Relaxed structures from a DFT study of interstitial H at the Si core of the basal 90° Shockley partial in SiC (P63mc)

They can include metastable forms and reference structures, such as a clean host or a free molecule. Learned potentials proposed many of the starting structures, and made any amorphous part.

The defect in the dipole's cell (C448HSi448, charge -2, net moment 1 μB), relaxed in r2SCAN:
897
Lattice="19.5304 -20.1947 -1.4829 17.7455 20.1947 1.5496 0 0 12.3107" pbc="T T T"
C 7.014 -2.984 -0.08
Si 5.337 -2.257 -0.094
C 19.118 -17.97 0.001
Si 20.909 -17.345 -0.011
C 20.992 -15.45 0.007
C 15.701 -15.423 0.021
Si 17.469 -14.803 0.018
Si 22.781 -14.825 0.007
C 17.505 -12.908 0.028
C 22.819 -12.919 0.027
Si 15.738 -12.28 0.033
Si 21.045 -12.284 0.028
Si 26.391 -12.307 0.046
C 10.429 -10.426 0.032
C 15.737 -10.399 0.042
C 21.054 -10.39 0.04
C 26.401 -10.391 0.049
Si 13.962 -9.787 0.043
Si 19.273 -9.76 0.043
Si 24.621 -9.739 0.045
C 8.648 -7.96 0.008
Si 10.42 -7.366 0.041
C 31.82 -5.315 0.047
Si 6.937 -4.859 -0.028
C 33.754 -2.812 0.03
C 28.179 -2.575 0.045
Si 31.982 -2.142 0.034
C 13.94 -7.906 0.054
C 19.249 -7.864 0.055
C 24.617 -7.824 0.051
C 29.974 -7.817 0.056
Si 15.694 -7.263 0.059
Si 21.022 -7.227 0.054
Si 26.402 -7.16 0.053
C 10.411 -5.515 0.063
C 15.64 -5.379 0.077
C 20.964 -5.339 0.063
C 26.386 -5.244 0.055
Si 12.137 -4.825 0.082
Si 17.389 -4.729 0.074
Si 22.736 -4.685 0.06
Si 28.185 -4.545 0.05
C 12.081 -2.938 0.125
C 17.268 -2.837 0.088
C 22.608 -2.798 0.065
Si 15.476 -2.221 0.107
Si 20.785 -2.185 0.072
Si 26.208 -2.045 0.056
C 15.241 -0.336 0.132
C 20.543 -0.305 0.076
C 25.796 -0.212 0.065
Si 18.751 0.32 0.089
Si 10.319 -2.412 0.155
Si 13.42 0.277 0.186
C 9.895 -0.578 0.451
C 8.309 -0.562 1.105
Si 7.891 -2.396 1.445
C 2.941 -0.32 1.435
Si 4.764 0.292 1.379
C 4.944 2.183 1.442
Si 6.781 2.769 1.445
Si 18.254 -17.334 1.545
C 23.663 -15.47 1.541
Si 20.116 -14.812 1.55
Si 7.768 -7.36 1.541
C 7.781 -5.501 1.525
C 4.443 -2.879 1.458
Si 2.72 -2.216 1.467
Si 36.699 0.332 1.545
C 6.823 4.678 1.498
Si 10.43 10.449 1.545
C 15.802 12.309 1.54
C 21.101 12.279 1.539
Si 17.586 12.93 1.536
Si 22.873 12.88 1.539
Si 12.244 12.983 1.538
C 17.65 14.822 1.521
C 22.911 14.758 1.518
Si 19.439 15.449 1.513
Si 14.105 15.489 1.525
C 19.564 17.346 1.486
Si 17.82 17.995 1.497
C 18.338 -15.441 1.554
Si 14.834 -14.784 1.562
C 14.86 -12.897 1.569
C 20.156 -12.912 1.564
C 25.492 -12.942 1.578
Si 13.091 -12.283 1.572
Si 18.386 -12.284 1.569
Si 23.715 -12.29 1.57
C 13.088 -10.413 1.579
C 18.39 -10.395 1.58
C 23.727 -10.386 1.581
Si 11.312 -9.818 1.574
Si 16.613 -9.768 1.583
Si 21.944 -9.751 1.581
Si 27.293 -9.735 1.59
C 11.301 -7.953 1.581
C 16.587 -7.878 1.596
C 21.928 -7.849 1.591
C 27.298 -7.81 1.591
Si 13.052 -7.305 1.595
Si 18.351 -7.244 1.596
Si 23.708 -7.2 1.591
Si 29.081 -7.153 1.593
C 13.016 -5.43 1.617
C 18.29 -5.357 1.609
C 23.663 -5.307 1.597
C 29.097 -5.223 1.589
Si 9.543 -4.924 1.603
Si 14.749 -4.756 1.62
Si 20.05 -4.712 1.605
Si 25.446 -4.628 1.595
Si 30.931 -4.649 1.585
C 14.645 -2.863 1.646
C 19.922 -2.822 1.612
C 31.017 -2.756 1.577
C 25.341 -2.739 1.598
Si 18.118 -2.202 1.625
Si 34.681 -2.184 1.566
Si 23.477 -2.146 1.603
Si 29.222 -2.02 1.578
C 17.898 -0.318 1.633
C 23.175 -0.279 1.604
C 34.908 -0.292 1.559
C 29.717 -0.183 1.582
Si 21.395 0.333 1.609
Si 31.471 0.383 1.584
C 10.506 2.084 1.646
C 15.927 2.201 1.632
C 21.235 2.228 1.602
C 31.612 2.279 1.572
C 26.439 2.363 1.592
Si 12.3 2.77 1.64
Si 17.693 2.836 1.614
Si 22.984 2.866 1.594
Si 33.375 2.881 1.567
Si 28.175 2.991 1.583
C 12.234 4.673 1.598
C 17.608 4.726 1.593
C 22.916 4.755 1.584
C 28.182 4.854 1.575
Si 8.628 5.292 1.561
Si 14.018 5.333 1.594
Si 19.377 5.361 1.586
Si 24.668 5.409 1.58
Si 29.949 5.437 1.577
C 8.638 7.224 1.555
C 13.99 7.241 1.574
C 19.336 7.256 1.572
C 24.642 7.288 1.574
C 29.955 7.312 1.581
Si 12.204 7.869 1.568
Si 17.558 7.878 1.571
Si 22.871 7.883 1.571
Si 28.179 7.905 1.579
C 12.206 9.782 1.553
C 17.55 9.769 1.557
C 22.857 9.759 1.56
Si 15.777 10.408 1.553
Si 21.091 10.39 1.555
Si 26.398 10.368 1.568
C 9.558 -3.092 1.665
Si 12.864 -2.264 1.673
Si 16.094 0.307 1.659
Si 26.607 0.488 1.708
C 12.57 -0.38 1.754
Si 10.702 0.183 1.888
Si 7.494 0.205 2.754
C 5.625 -0.362 2.888
Si 6.937 -4.859 3.049
C 7.014 -2.984 2.998
Si 5.337 -2.257 2.984
Si 2.082 0.32 2.985
C 7.687 2.104 2.973
C 2.251 2.213 3.005
Si 4.061 2.827 2.991
Si 5.934 5.336 3.039
Si 22.073 15.417 3.049
C 16.909 17.361 3.041
C 19.117 -17.97 3.079
Si 20.909 -17.346 3.067
C 20.992 -15.451 3.084
C 15.696 -15.427 3.098
Si 17.465 -14.805 3.095
Si 22.781 -14.825 3.084
C 17.503 -12.909 3.106
C 22.819 -12.919 3.105
Si 15.737 -12.282 3.11
Si 21.045 -12.285 3.106
Si 26.391 -12.307 3.124
C 10.429 -10.426 3.11
C 15.737 -10.4 3.12
C 21.054 -10.39 3.118
C 26.401 -10.391 3.126
Si 13.962 -9.787 3.12
Si 19.273 -9.76 3.121
Si 24.621 -9.739 3.122
C 8.648 -7.96 3.086
C 13.94 -7.906 3.132
C 19.249 -7.864 3.133
C 24.617 -7.825 3.129
C 29.974 -7.818 3.133
Si 10.42 -7.366 3.119
Si 15.694 -7.263 3.137
Si 21.022 -7.228 3.132
Si 26.402 -7.162 3.13
C 10.411 -5.515 3.14
C 20.963 -5.339 3.141
C 31.819 -5.315 3.125
C 26.385 -5.247 3.133
Si 22.735 -4.686 3.138
Si 28.182 -4.547 3.127
C 22.606 -2.799 3.141
C 33.753 -2.813 3.108
C 28.173 -2.578 3.121
Si 20.784 -2.184 3.149
Si 26.2 -2.05 3.144
Si 31.98 -2.144 3.116
C 32.286 -0.264 3.116
Si 34.061 0.346 3.104
Si 28.77 0.523 3.076
C 34.224 2.239 3.104
C 23.851 2.256 3.134
C 29.012 2.39 3.115
Si 9.544 2.694 3.138
Si 20.349 2.847 3.141
Si 25.573 2.941 3.132
Si 30.765 2.928 3.113
C 9.528 4.628 3.117
C 14.93 4.71 3.137
C 20.269 4.736 3.126
C 25.544 4.816 3.119
C 30.818 4.811 3.113
Si 11.32 5.3 3.129
Si 16.707 5.352 3.129
Si 22.03 5.373 3.121
Si 27.302 5.444 3.117
C 11.31 7.223 3.108
C 16.669 7.252 3.112
C 21.993 7.263 3.111
C 27.295 7.314 3.117
Si 9.532 7.873 3.094
Si 14.884 7.874 3.11
Si 20.22 7.878 3.109
Si 25.52 7.896 3.113
C 9.538 9.794 3.084
C 14.882 9.773 3.095
C 20.207 9.764 3.096
C 25.511 9.763 3.107
Si 13.105 10.422 3.09
Si 18.439 10.401 3.093
Si 23.739 10.376 3.098
C 13.129 12.33 3.079
C 18.46 12.297 3.077
C 23.74 12.252 3.082
Si 14.922 12.947 3.077
Si 20.236 12.914 3.074
C 14.983 14.84 3.065
C 20.294 14.804 3.055
Si 16.783 15.465 3.058
C 15.64 -5.379 3.155
Si 12.137 -4.825 3.159
Si 17.389 -4.729 3.152
C 12.081 -2.938 3.203
C 17.268 -2.837 3.165
Si 10.319 -2.412 3.232
Si 15.476 -2.221 3.184
C 15.241 -0.336 3.209
C 20.542 -0.304 3.15
C 25.734 -0.231 3.191
Si 18.751 0.32 3.165
Si 23.996 0.359 3.157
C 13.238 2.17 3.19
C 18.591 2.215 3.153
Si 15.013 2.818 3.168
Si 13.42 0.277 3.264
C 9.895 -0.578 3.529
C 8.309 -0.562 4.182
C 4.444 -2.88 4.535
Si 7.891 -2.396 4.523
Si 2.72 -2.216 4.545
C 2.942 -0.32 4.512
Si 4.764 0.291 4.457
C 4.945 2.183 4.52
Si 6.781 2.769 4.522
Si 18.25 -17.336 4.621
C 23.663 -15.47 4.619
C 18.336 -15.442 4.631
Si 14.832 -14.786 4.639
Si 20.114 -14.813 4.627
C 14.86 -12.899 4.647
C 20.155 -12.913 4.642
Si 13.09 -12.284 4.649
Si 18.385 -12.285 4.646
Si 23.715 -12.29 4.648
Si 7.768 -7.36 4.619
C 7.781 -5.502 4.602
Si 34.68 -2.184 4.644
C 34.906 -0.293 4.639
C 29.654 -0.184 4.627
Si 36.698 0.331 4.624
Si 31.416 0.379 4.642
C 31.598 2.272 4.647
Si 33.362 2.876 4.643
C 6.823 4.678 4.576
Si 8.628 5.292 4.639
C 8.638 7.224 4.633
C 19.336 7.256 4.65
Si 12.204 7.869 4.645
Si 17.558 7.878 4.648
Si 22.87 7.884 4.649
C 12.206 9.781 4.63
C 17.55 9.769 4.634
C 22.856 9.76 4.638
Si 10.43 10.449 4.623
Si 15.777 10.408 4.631
Si 21.09 10.39 4.633
Si 26.398 10.367 4.646
C 15.802 12.309 4.618
C 21.101 12.279 4.616
Si 17.586 12.93 4.614
Si 22.873 12.88 4.616
Si 12.244 12.983 4.616
C 17.65 14.822 4.599
C 22.911 14.758 4.595
Si 19.439 15.449 4.59
Si 14.104 15.488 4.603
C 19.564 17.346 4.564
Si 17.82 17.994 4.575
C 18.024 19.89 4.562
C 25.492 -12.942 4.656
C 13.088 -10.413 4.656
C 18.39 -10.395 4.658
C 23.727 -10.386 4.658
Si 11.312 -9.818 4.652
Si 16.613 -9.769 4.661
Si 21.943 -9.751 4.659
Si 27.292 -9.736 4.668
C 11.301 -7.953 4.658
C 16.586 -7.878 4.673
C 21.927 -7.85 4.669
C 27.297 -7.812 4.669
Si 13.052 -7.306 4.672
Si 18.35 -7.244 4.674
Si 23.707 -7.202 4.669
Si 29.08 -7.154 4.671
C 13.016 -5.43 4.694
C 18.29 -5.357 4.687
C 23.66 -5.31 4.675
C 29.095 -5.225 4.667
Si 9.543 -4.924 4.681
Si 14.749 -4.756 4.698
Si 20.05 -4.712 4.682
Si 25.443 -4.634 4.674
Si 30.928 -4.648 4.663
C 9.558 -3.092 4.743
C 14.646 -2.863 4.723
C 19.921 -2.822 4.689
C 31.01 -2.757 4.655
C 25.334 -2.75 4.678
Si 18.117 -2.202 4.702
Si 23.472 -2.147 4.682
Si 29.21 -2.018 4.656
C 17.896 -0.317 4.709
C 23.149 -0.281 4.688
Si 16.093 0.307 4.736
Si 21.381 0.334 4.691
Si 26.629 0.498 4.721
C 10.507 2.084 4.724
C 15.927 2.201 4.709
C 21.231 2.229 4.68
C 26.422 2.378 4.671
Si 12.3 2.77 4.717
Si 17.693 2.836 4.691
Si 22.98 2.868 4.673
Si 28.161 2.991 4.657
C 12.234 4.673 4.676
C 17.608 4.726 4.67
C 22.914 4.757 4.661
C 28.179 4.856 4.654
Si 14.018 5.333 4.671
Si 19.377 5.361 4.663
Si 24.666 5.413 4.658
Si 29.946 5.434 4.654
C 13.99 7.241 4.651
C 24.641 7.291 4.652
C 29.955 7.311 4.659
Si 28.179 7.905 4.657
Si 12.864 -2.263 4.75
C 12.57 -0.38 4.831
Si 10.702 0.183 4.966
Si 7.494 0.205 5.831
C 5.625 -0.362 5.966
Si 20.908 -17.346 6.143
Si 6.937 -4.859 6.127
C 7.014 -2.985 6.075
Si 5.337 -2.257 6.061
Si 2.083 0.32 6.062
C 7.687 2.104 6.051
C 2.251 2.212 6.082
Si 4.061 2.827 6.068
Si 5.934 5.336 6.117
C 14.982 14.84 6.143
C 20.294 14.803 6.133
Si 22.074 15.417 6.126
Si 16.783 15.465 6.136
C 16.908 17.361 6.119
C 19.117 -17.97 6.155
C 20.991 -15.451 6.161
C 15.696 -15.427 6.176
Si 17.465 -14.805 6.172
Si 22.781 -14.825 6.162
C 17.503 -12.91 6.183
C 22.819 -12.919 6.182
Si 15.737 -12.282 6.187
Si 21.044 -12.285 6.183
Si 26.391 -12.307 6.201
C 10.429 -10.426 6.188
C 15.737 -10.4 6.197
C 21.054 -10.391 6.195
C 26.401 -10.391 6.204
Si 13.962 -9.787 6.198
Si 19.273 -9.76 6.198
Si 24.621 -9.74 6.2
C 8.648 -7.96 6.164
C 13.94 -7.906 6.21
C 19.248 -7.865 6.21
C 24.616 -7.827 6.206
C 29.974 -7.818 6.211
Si 10.42 -7.366 6.196
Si 15.694 -7.263 6.215
Si 21.021 -7.228 6.21
Si 26.401 -7.164 6.208
C 10.411 -5.515 6.218
C 15.64 -5.379 6.232
C 20.962 -5.34 6.219
C 26.384 -5.251 6.21
C 31.818 -5.315 6.203
Si 12.138 -4.825 6.237
Si 17.389 -4.729 6.229
Si 22.734 -4.688 6.215
Si 28.18 -4.548 6.205
C 17.268 -2.837 6.243
C 22.603 -2.801 6.219
C 33.749 -2.812 6.186
C 28.168 -2.583 6.2
Si 20.781 -2.184 6.227
Si 31.972 -2.142 6.19
Si 26.199 -2.049 6.213
C 20.531 -0.305 6.23
C 32.26 -0.262 6.181
C 25.744 -0.229 6.225
Si 18.745 0.32 6.244
Si 34.045 0.345 6.176
Si 23.998 0.358 6.222
Si 28.774 0.518 6.174
C 18.589 2.215 6.231
C 34.217 2.238 6.179
C 23.847 2.256 6.211
C 29.007 2.389 6.191
Si 9.544 2.694 6.216
Si 15.013 2.818 6.246
Si 20.347 2.848 6.219
Si 25.565 2.946 6.206
Si 30.759 2.925 6.188
C 9.528 4.628 6.195
C 14.931 4.71 6.215
C 20.268 4.737 6.204
C 25.541 4.821 6.198
C 30.816 4.809 6.191
Si 11.32 5.3 6.206
Si 16.707 5.352 6.207
Si 22.03 5.374 6.199
Si 27.3 5.445 6.195
C 11.31 7.223 6.186
C 16.669 7.252 6.19
C 21.993 7.263 6.189
C 27.294 7.315 6.195
Si 9.532 7.873 6.172
Si 14.884 7.874 6.188
Si 20.22 7.878 6.187
Si 25.52 7.897 6.191
C 9.538 9.794 6.161
C 14.882 9.773 6.172
C 20.207 9.764 6.174
C 25.511 9.763 6.185
Si 13.105 10.421 6.168
Si 18.439 10.401 6.17
Si 23.739 10.376 6.176
C 13.129 12.33 6.157
C 18.46 12.297 6.155
C 23.74 12.252 6.16
Si 14.921 12.947 6.155
Si 20.236 12.914 6.152
C 12.081 -2.938 6.281
Si 10.319 -2.412 6.31
Si 15.476 -2.221 6.262
C 15.242 -0.335 6.287
Si 13.42 0.277 6.342
C 13.238 2.17 6.267
C 9.895 -0.578 6.606
C 8.309 -0.562 7.26
Si 4.764 0.291 7.535
C 4.444 -2.88 7.613
Si 7.891 -2.396 7.6
Si 2.72 -2.216 7.622
C 2.942 -0.32 7.59
C 4.945 2.183 7.598
Si 6.781 2.769 7.6
C 19.565 17.346 7.642
C 18.025 19.89 7.639
Si 18.254 -17.335 7.697
C 23.663 -15.47 7.696
C 18.338 -15.441 7.707
Si 14.833 -14.785 7.716
Si 20.115 -14.812 7.704
C 14.86 -12.898 7.725
C 20.156 -12.913 7.719
C 25.492 -12.942 7.734
Si 13.09 -12.284 7.726
Si 18.385 -12.284 7.723
Si 23.715 -12.29 7.725
C 13.088 -10.413 7.734
C 18.39 -10.395 7.735
C 23.727 -10.386 7.736
Si 11.312 -9.818 7.729
Si 16.613 -9.768 7.738
Si 21.943 -9.751 7.737
Si 27.292 -9.736 7.746
C 11.301 -7.953 7.736
C 21.927 -7.85 7.746
C 27.297 -7.812 7.747
Si 7.768 -7.36 7.696
Si 13.052 -7.305 7.75
Si 23.707 -7.202 7.746
Si 29.08 -7.153 7.749
C 7.781 -5.502 7.68
C 29.094 -5.224 7.745
Si 25.442 -4.634 7.749
Si 30.927 -4.648 7.74
C 25.332 -2.75 7.749
C 31.009 -2.757 7.732
Si 34.679 -2.184 7.719
Si 29.209 -2.016 7.733
C 34.905 -0.293 7.709
C 29.652 -0.184 7.73
Si 36.697 0.331 7.697
Si 31.413 0.378 7.72
Si 26.624 0.496 7.742
C 31.597 2.272 7.724
C 26.419 2.378 7.74
Si 22.979 2.868 7.749
Si 33.362 2.876 7.719
Si 28.16 2.989 7.73
C 6.823 4.678 7.653
C 17.608 4.726 7.749
C 22.914 4.757 7.74
C 28.178 4.855 7.733
Si 8.628 5.292 7.716
Si 14.018 5.333 7.749
Si 19.377 5.361 7.742
Si 24.666 5.413 7.737
Si 29.945 5.434 7.731
C 8.638 7.223 7.71
C 13.99 7.241 7.729
C 19.337 7.256 7.728
C 24.641 7.291 7.731
C 29.955 7.311 7.736
Si 12.204 7.869 7.723
Si 17.558 7.878 7.726
Si 22.87 7.884 7.727
Si 28.179 7.904 7.735
C 12.206 9.781 7.708
C 17.55 9.769 7.712
C 22.856 9.76 7.716
Si 10.43 10.449 7.701
Si 15.777 10.408 7.709
Si 21.09 10.39 7.71
Si 26.398 10.367 7.724
C 15.802 12.309 7.695
C 21.101 12.279 7.694
Si 17.586 12.93 7.692
Si 22.873 12.88 7.694
Si 12.243 12.983 7.694
C 17.65 14.822 7.676
C 22.911 14.758 7.673
Si 19.439 15.449 7.668
Si 14.102 15.489 7.68
Si 17.82 17.994 7.652
C 16.587 -7.878 7.751
Si 18.35 -7.244 7.752
C 13.017 -5.43 7.772
C 18.29 -5.357 7.765
C 23.66 -5.31 7.752
Si 9.543 -4.924 7.758
Si 14.749 -4.756 7.776
Si 20.05 -4.712 7.761
C 9.558 -3.092 7.821
C 14.646 -2.863 7.801
C 19.921 -2.822 7.768
Si 12.864 -2.263 7.828
Si 18.117 -2.202 7.781
Si 23.471 -2.147 7.756
C 17.896 -0.317 7.79
C 23.144 -0.282 7.754
Si 16.093 0.307 7.815
Si 21.379 0.334 7.764
C 10.507 2.084 7.802
C 15.927 2.201 7.787
C 21.23 2.229 7.758
Si 12.3 2.77 7.795
Si 17.693 2.836 7.77
C 12.234 4.673 7.754
C 12.57 -0.38 7.909
Si 10.702 0.183 8.044
Si 7.494 0.205 8.909
C 5.625 -0.362 9.043
Si 5.337 -2.257 9.139
Si 2.082 0.32 9.139
C 7.687 2.104 9.128
Si 4.061 2.827 9.146
C 19.117 -17.97 9.233
Si 20.909 -17.346 9.221
C 20.992 -15.45 9.239
Si 17.469 -14.803 9.249
Si 22.781 -14.825 9.239
C 8.648 -7.96 9.241
Si 6.937 -4.859 9.205
C 7.014 -2.984 9.153
C 32.282 -0.264 9.248
Si 34.058 0.346 9.248
C 2.251 2.213 9.159
Si 5.934 5.336 9.194
Si 9.532 7.873 9.25
C 9.538 9.794 9.239
Si 13.105 10.422 9.245
Si 18.439 10.401 9.248
C 13.129 12.33 9.234
C 18.46 12.297 9.233
C 23.74 12.252 9.238
Si 14.921 12.947 9.232
Si 20.236 12.914 9.23
C 14.982 14.84 9.22
C 20.294 14.803 9.211
Si 22.074 15.417 9.204
Si 16.783 15.465 9.213
C 16.908 17.361 9.196
C 15.7 -15.423 9.253
C 17.505 -12.908 9.261
C 22.819 -12.919 9.26
Si 15.738 -12.28 9.264
Si 21.045 -12.285 9.261
Si 26.391 -12.307 9.279
C 10.429 -10.426 9.266
C 15.737 -10.399 9.274
C 21.054 -10.39 9.273
C 26.401 -10.391 9.282
Si 13.962 -9.787 9.275
Si 19.273 -9.76 9.276
Si 24.621 -9.739 9.278
C 13.94 -7.906 9.287
C 19.249 -7.864 9.288
C 24.617 -7.826 9.284
C 29.974 -7.817 9.289
Si 10.42 -7.366 9.274
Si 15.694 -7.263 9.292
Si 21.022 -7.228 9.287
Si 26.401 -7.162 9.286
C 10.411 -5.515 9.296
C 15.64 -5.379 9.31
C 20.963 -5.339 9.297
C 31.819 -5.315 9.28
C 26.384 -5.247 9.288
Si 12.137 -4.825 9.315
Si 17.389 -4.729 9.307
Si 22.735 -4.686 9.293
Si 28.181 -4.546 9.283
C 17.268 -2.837 9.321
C 22.606 -2.799 9.298
C 33.752 -2.813 9.263
C 28.172 -2.577 9.278
Si 15.476 -2.221 9.34
Si 20.784 -2.184 9.306
Si 31.978 -2.144 9.264
Si 26.197 -2.048 9.281
C 20.54 -0.304 9.311
C 25.717 -0.233 9.252
Si 18.75 0.32 9.324
Si 23.986 0.359 9.284
Si 28.752 0.518 9.278
C 13.238 2.17 9.345
C 18.591 2.215 9.31
C 34.223 2.239 9.254
C 23.849 2.256 9.288
C 29.009 2.387 9.267
Si 9.544 2.694 9.294
Si 15.013 2.818 9.324
Si 20.348 2.847 9.297
Si 25.57 2.942 9.278
Si 30.762 2.925 9.262
C 9.528 4.628 9.273
C 14.93 4.71 9.292
C 20.269 4.736 9.283
C 25.543 4.817 9.277
C 30.817 4.809 9.269
Si 11.32 5.3 9.284
Si 16.707 5.352 9.285
Si 22.03 5.373 9.278
Si 27.302 5.444 9.273
C 11.31 7.223 9.264
C 16.669 7.252 9.268
C 21.993 7.263 9.267
C 27.295 7.313 9.274
Si 14.884 7.874 9.265
Si 20.22 7.878 9.265
Si 25.52 7.896 9.27
C 14.882 9.773 9.25
C 20.207 9.764 9.252
C 25.511 9.763 9.263
Si 23.739 10.376 9.253
C 12.081 -2.938 9.358
Si 10.319 -2.412 9.387
C 15.241 -0.336 9.366
Si 13.42 0.277 9.42
C 9.895 -0.578 9.684
C 8.309 -0.562 10.338
Si 4.764 0.292 10.612
C 4.443 -2.879 10.69
Si 7.891 -2.396 10.678
Si 2.72 -2.216 10.7
C 2.941 -0.32 10.667
Si 26.599 0.485 10.727
C 4.944 2.183 10.675
Si 6.781 2.769 10.678
C 6.823 4.678 10.731
Si 19.439 15.449 10.746
C 19.564 17.346 10.719
Si 17.82 17.994 10.729
C 18.023 19.89 10.715
Si 18.255 -17.333 10.776
C 23.663 -15.47 10.774
C 18.338 -15.44 10.786
Si 14.842 -14.777 10.794
Si 20.116 -14.812 10.782
C 14.863 -12.894 10.802
C 20.156 -12.912 10.797
C 25.492 -12.942 10.811
Si 13.091 -12.283 10.804
Si 18.386 -12.284 10.801
Si 23.715 -12.29 10.803
C 13.088 -10.412 10.812
C 18.39 -10.395 10.813
C 23.727 -10.386 10.814
Si 11.312 -9.818 10.807
Si 16.613 -9.768 10.816
Si 21.944 -9.751 10.814
Si 27.293 -9.735 10.824
C 11.301 -7.953 10.814
C 16.587 -7.878 10.829
C 21.928 -7.849 10.824
C 27.298 -7.81 10.824
Si 7.768 -7.36 10.774
Si 13.052 -7.305 10.828
Si 18.351 -7.244 10.829
Si 23.708 -7.2 10.824
Si 29.081 -7.153 10.826
C 7.781 -5.501 10.758
C 13.016 -5.43 10.85
C 18.29 -5.357 10.842
C 23.663 -5.307 10.83
C 29.096 -5.223 10.822
Si 9.543 -4.924 10.836
Si 20.051 -4.712 10.838
Si 25.445 -4.628 10.827
Si 30.93 -4.648 10.818
C 19.922 -2.822 10.846
C 31.015 -2.756 10.81
C 25.34 -2.74 10.829
Si 34.681 -2.184 10.797
Si 23.476 -2.146 10.835
Si 29.218 -2.019 10.812
C 23.17 -0.279 10.841
C 34.907 -0.292 10.788
C 29.708 -0.182 10.782
Si 21.392 0.333 10.847
Si 36.699 0.332 10.775
Si 31.466 0.382 10.782
C 21.234 2.228 10.837
C 31.61 2.278 10.799
C 26.436 2.364 10.818
Si 17.693 2.836 10.848
Si 22.983 2.867 10.828
Si 33.373 2.88 10.795
Si 28.173 2.988 10.803
C 12.234 4.673 10.831
C 17.608 4.726 10.826
C 22.915 4.756 10.818
C 28.181 4.852 10.813
Si 8.628 5.292 10.794
Si 14.018 5.333 10.827
Si 19.377 5.361 10.819
Si 24.668 5.41 10.816
Si 29.948 5.436 10.807
C 8.638 7.224 10.788
C 13.99 7.241 10.807
C 19.336 7.256 10.805
C 24.642 7.288 10.809
C 29.955 7.312 10.814
Si 12.204 7.869 10.801
Si 17.558 7.878 10.804
Si 22.871 7.883 10.805
Si 28.179 7.905 10.813
C 12.206 9.782 10.786
C 17.55 9.769 10.79
C 22.857 9.759 10.794
Si 10.43 10.449 10.778
Si 15.777 10.408 10.786
Si 21.091 10.39 10.788
Si 26.398 10.368 10.802
C 15.802 12.309 10.773
C 21.101 12.278 10.772
Si 17.586 12.93 10.769
Si 22.873 12.88 10.772
Si 12.243 12.983 10.771
C 17.65 14.822 10.754
C 22.911 14.758 10.751
Si 14.104 15.488 10.757
Si 14.749 -4.756 10.853
C 9.558 -3.092 10.898
C 14.646 -2.863 10.879
Si 12.864 -2.264 10.906
Si 18.118 -2.202 10.859
C 17.898 -0.318 10.867
Si 16.094 0.307 10.893
C 10.507 2.084 10.879
C 15.927 2.201 10.865
Si 12.3 2.77 10.873
C 12.57 -0.38 10.987
Si 10.702 0.183 11.121
Si 7.493 0.205 11.987
C 5.625 -0.362 12.121
Si 2.082 0.32 12.217
C 7.687 2.104 12.206
C 2.251 2.213 12.237
Si 4.061 2.827 12.223
C 32.285 -0.259 12.337
Si 34.063 0.347 12.331
Si 29.07 0.564 12.339
C 34.224 2.241 12.334
C 29.045 2.408 12.347
Si 30.795 2.953 12.343
C 30.827 4.823 12.346
Si 5.934 5.336 12.272
Si 27.302 5.444 12.35
C 11.31 7.223 12.341
C 16.669 7.252 12.345
C 21.993 7.262 12.345
Si 9.532 7.873 12.327
Si 14.884 7.874 12.343
Si 20.22 7.878 12.342
Si 25.52 7.896 12.347
C 9.538 9.794 12.317
C 14.882 9.773 12.328
C 20.207 9.764 12.329
C 25.511 9.763 12.34
Si 13.105 10.422 12.323
Si 18.439 10.401 12.326
Si 23.739 10.376 12.331
C 13.129 12.33 12.312
C 18.46 12.297 12.31
C 23.74 12.252 12.315
Si 14.922 12.947 12.31
Si 20.236 12.914 12.307
C 14.983 14.84 12.298
C 20.294 14.803 12.288
Si 22.073 15.417 12.282
Si 16.783 15.465 12.291
C 16.909 17.361 12.274
H 27.663 0.243 12.376
Si 24.029 0.361 12.375
C 13.238 2.17 12.423
C 18.592 2.214 12.387
C 23.855 2.255 12.367
Si 9.544 2.694 12.371
Si 15.013 2.818 12.401
Si 20.349 2.847 12.375
Si 25.577 2.928 12.36
C 9.528 4.628 12.35
C 14.93 4.71 12.37
C 20.269 4.736 12.36
C 25.547 4.808 12.354
Si 11.319 5.3 12.362
Si 16.707 5.353 12.362
Si 22.03 5.373 12.355
C 27.294 7.314 12.351
C 18.024 19.89 13.794
